Relaxed structures: Sc2Ir3Zn

In Sc2Ir3Zn, every Ir atom was replaced by Cu, Pt or Au. Each began in the structure of Sc2Ir3Zn, and the atoms and the lattice relaxed within its symmetry.

Sc2Ir3Zn (P-3m1), relaxed in LDA (Quantum ESPRESSO):
{"group": "P-3m1", "cell": {"a": 4.392, "c": 5.31}, "sites": [["Ir", "1a", 0, 0, 0], ["Ir", "2d", "1/3", "2/3", 0.6707], ["Sc", "2d", "1/3", "2/3", 0.1796], ["Zn", "1b", 0, 0, 0.5]]}

Sc2Ir3Zn (P-3m1), relaxed in SG4 (VASP):
{"group": "P-3m1", "cell": {"a": 4.433, "c": 5.368}, "sites": [["Ir", "1a", 0, 0, 0], ["Ir", "2d", "1/3", "2/3", 0.6699], ["Sc", "2d", "1/3", "2/3", 0.1788], ["Zn", "1b", 0, 0, 0.5]]}

Sc2Ir3Zn (P-3m1), relaxed in HSE06 (our DFT code):
{"group": "P-3m1", "cell": {"a": 4.459, "c": 5.381}, "sites": [["Ir", "1a", 0, 0, 0], ["Ir", "2d", "1/3", "2/3", 0.6711], ["Sc", "2d", "1/3", "2/3", 0.1799], ["Zn", "1b", 0, 0, 0.5]]}

Sc2Ir3Zn (P-3m1), relaxed in HISS+SOC (our DFT code):
{"group": "P-3m1", "cell": {"a": 4.442, "c": 5.377}, "sites": [["Ir", "1a", 0, 0, 0], ["Ir", "2d", "1/3", "2/3", 0.6702], ["Sc", "2d", "1/3", "2/3", 0.1793], ["Zn", "1b", 0, 0, 0.5]]}

Sc2Cu3Zn (P-3m1), relaxed in PBEsol (our DFT code):
{"group": "P-3m1", "cell": {"a": 4.386, "c": 5.414}, "sites": [["Cu", "1a", 0, 0, 0], ["Cu", "2d", "1/3", "2/3", 0.6843], ["Sc", "2d", "1/3", "2/3", 0.1943], ["Zn", "1b", 0, 0, 0.5]]}

Sc2Cu3Zn (P-3m1), relaxed in SG4 (VASP):
{"group": "P-3m1", "cell": {"a": 4.398, "c": 5.432}, "sites": [["Cu", "1a", 0, 0, 0], ["Cu", "2d", "1/3", "2/3", 0.6826], ["Sc", "2d", "1/3", "2/3", 0.1935], ["Zn", "1b", 0, 0, 0.5]]}

Sc2Cu3Zn (P-3m1), relaxed in r2SCAN+SOC (our DFT code):
{"group": "P-3m1", "cell": {"a": 4.418, "c": 5.453}, "sites": [["Cu", "1a", 0, 0, 0], ["Cu", "2d", "1/3", "2/3", 0.6855], ["Sc", "2d", "1/3", "2/3", 0.196], ["Zn", "1b", 0, 0, 0.5]]}

Sc2Cu3Zn (P-3m1), relaxed in HSE06 (our DFT code):
{"group": "P-3m1", "cell": {"a": 4.463, "c": 5.531}, "sites": [["Cu", "1a", 0, 0, 0], ["Cu", "2d", "1/3", "2/3", 0.6814], ["Sc", "2d", "1/3", "2/3", 0.1929], ["Zn", "1b", 0, 0, 0.5]]}

Sc2Cu3Zn (P-3m1), relaxed in HISS+SOC (our DFT code):
{"group": "P-3m1", "cell": {"a": 4.458, "c": 5.529}, "sites": [["Cu", "1a", 0, 0, 0], ["Cu", "2d", "1/3", "2/3", 0.6807], ["Sc", "2d", "1/3", "2/3", 0.1944], ["Zn", "1b", 0, 0, 0.5]]}

Sc2Pt3Zn (P-3m1), unstable to distortion according to a learned potential, relaxed in PBEsol (our DFT code):
{"group": "P-3m1", "cell": {"a": 4.52, "c": 5.488}, "sites": [["Pt", "1a", 0, 0, 0], ["Pt", "2d", "1/3", "2/3", 0.6853], ["Sc", "2d", "1/3", "2/3", 0.188], ["Zn", "1b", 0, 0, 0.5]]}

Sc2Pt3Zn (P-3m1), unstable to distortion according to a learned potential, relaxed in SG4 (VASP):
{"group": "P-3m1", "cell": {"a": 4.519, "c": 5.494}, "sites": [["Pt", "1a", 0, 0, 0], ["Pt", "2d", "1/3", "2/3", 0.6837], ["Sc", "2d", "1/3", "2/3", 0.187], ["Zn", "1b", 0, 0, 0.5]]}

Sc2Pt3Zn (P-3m1), unstable to distortion according to a learned potential, relaxed in r2SCAN+SOC (our DFT code):
{"group": "P-3m1", "cell": {"a": 4.546, "c": 5.525}, "sites": [["Pt", "1a", 0, 0, 0], ["Pt", "2d", "1/3", "2/3", 0.6856], ["Sc", "2d", "1/3", "2/3", 0.1883], ["Zn", "1b", 0, 0, 0.5]]}

Sc2Pt3Zn (P-3m1), unstable to distortion according to a learned potential, relaxed in HSE06 (our DFT code):
{"group": "P-3m1", "cell": {"a": 4.562, "c": 5.533}, "sites": [["Pt", "1a", 0, 0, 0], ["Pt", "2d", "1/3", "2/3", 0.6871], ["Sc", "2d", "1/3", "2/3", 0.1883], ["Zn", "1b", 0, 0, 0.5]]}

Sc2Pt3Zn (P-3m1), unstable to distortion according to a learned potential, relaxed in HISS+SOC (our DFT code):
{"group": "P-3m1", "cell": {"a": 4.546, "c": 5.523}, "sites": [["Pt", "1a", 0, 0, 0], ["Pt", "2d", "1/3", "2/3", 0.6874], ["Sc", "2d", "1/3", "2/3", 0.1881], ["Zn", "1b", 0, 0, 0.5]]}

Sc2Au3Zn (P-3m1), relaxed in PBEsol (our DFT code):
{"group": "P-3m1", "cell": {"a": 4.659, "c": 5.653}, "sites": [["Au", "1a", 0, 0, 0], ["Au", "2d", "1/3", "2/3", 0.7048], ["Sc", "2d", "1/3", "2/3", 0.2042], ["Zn", "1b", 0, 0, 0.5]]}

Sc2Au3Zn (P-3m1), relaxed in LDA (Quantum ESPRESSO):
{"group": "P-3m1", "cell": {"a": 4.609, "c": 5.578}, "sites": [["Au", "1a", 0, 0, 0], ["Au", "2d", "1/3", "2/3", 0.7077], ["Sc", "2d", "1/3", "2/3", 0.2071], ["Zn", "1b", 0, 0, 0.5]]}

Sc2Au3Zn (P-3m1), relaxed in SG4 (VASP):
{"group": "P-3m1", "cell": {"a": 4.657, "c": 5.657}, "sites": [["Au", "1a", 0, 0, 0], ["Au", "2d", "1/3", "2/3", 0.7019], ["Sc", "2d", "1/3", "2/3", 0.2018], ["Zn", "1b", 0, 0, 0.5]]}

Sc2Au3Zn (P-3m1), relaxed in r2SCAN+SOC (our DFT code):
{"group": "P-3m1", "cell": {"a": 4.692, "c": 5.676}, "sites": [["Au", "1a", 0, 0, 0], ["Au", "2d", "1/3", "2/3", 0.7069], ["Sc", "2d", "1/3", "2/3", 0.2057], ["Zn", "1b", 0, 0, 0.5]]}

Sc2Au3Zn (P-3m1), relaxed in HSE06 (our DFT code):
{"group": "P-3m1", "cell": {"a": 4.708, "c": 5.734}, "sites": [["Au", "1a", 0, 0, 0], ["Au", "2d", "1/3", "2/3", 0.7016], ["Sc", "2d", "1/3", "2/3", 0.1994], ["Zn", "1b", 0, 0, 0.5]]}

Sc2Au3Zn (P-3m1), relaxed in HISS+SOC (our DFT code):
{"group": "P-3m1", "cell": {"a": 4.695, "c": 5.705}, "sites": [["Au", "1a", 0, 0, 0], ["Au", "2d", "1/3", "2/3", 0.7015], ["Sc", "2d", "1/3", "2/3", 0.1995], ["Zn", "1b", 0, 0, 0.5]]}

Sc2Cu3Zn (P-3m1), held on the lattice of Sc2Ir3Zn, relaxed in r2SCAN (our DFT code):
{"group": "P-3m1", "cell": {"a": 4.458, "c": 5.397}, "sites": [["Cu", "1a", 0, 0, 0], ["Cu", "2d", "1/3", "2/3", 0.6909], ["Sc", "2d", "1/3", "2/3", 0.1984], ["Zn", "1b", 0, 0, 0.5]]}

Sc2Cu3Zn (P-3m1), held on the lattice of Sc2Ir3Zn, relaxed in PBEsol (our DFT code):
{"group": "P-3m1", "cell": {"a": 4.43, "c": 5.36}, "sites": [["Cu", "1a", 0, 0, 0], ["Cu", "2d", "1/3", "2/3", 0.6896], ["Sc", "2d", "1/3", "2/3", 0.1966], ["Zn", "1b", 0, 0, 0.5]]}

Sc2Cu3Zn (P-3m1), held on the lattice of Sc2Ir3Zn, relaxed in SG4 (VASP):
{"group": "P-3m1", "cell": {"a": 4.433, "c": 5.369}, "sites": [["Cu", "1a", 0, 0, 0], ["Cu", "2d", "1/3", "2/3", 0.688], ["Sc", "2d", "1/3", "2/3", 0.1959], ["Zn", "1b", 0, 0, 0.5]]}

Sc2Cu3Zn (P-3m1), held on the lattice of Sc2Ir3Zn, relaxed in r2SCAN+SOC (our DFT code):
{"group": "P-3m1", "cell": {"a": 4.456, "c": 5.4}, "sites": [["Cu", "1a", 0, 0, 0], ["Cu", "2d", "1/3", "2/3", 0.6907], ["Sc", "2d", "1/3", "2/3", 0.1983], ["Zn", "1b", 0, 0, 0.5]]}

Sc2Cu3Zn (P-3m1), held on the lattice of Sc2Ir3Zn, relaxed in HSE06 (our DFT code):
{"group": "P-3m1", "cell": {"a": 4.459, "c": 5.381}, "sites": [["Cu", "1a", 0, 0, 0], ["Cu", "2d", "1/3", "2/3", 0.6866], ["Sc", "2d", "1/3", "2/3", 0.195], ["Zn", "1b", 0, 0, 0.5]]}

Sc2Cu3Zn (P-3m1), held on the lattice of Sc2Ir3Zn, relaxed in HISS+SOC (our DFT code):
{"group": "P-3m1", "cell": {"a": 4.442, "c": 5.377}, "sites": [["Cu", "1a", 0, 0, 0], ["Cu", "2d", "1/3", "2/3", 0.6861], ["Sc", "2d", "1/3", "2/3", 0.1965], ["Zn", "1b", 0, 0, 0.5]]}
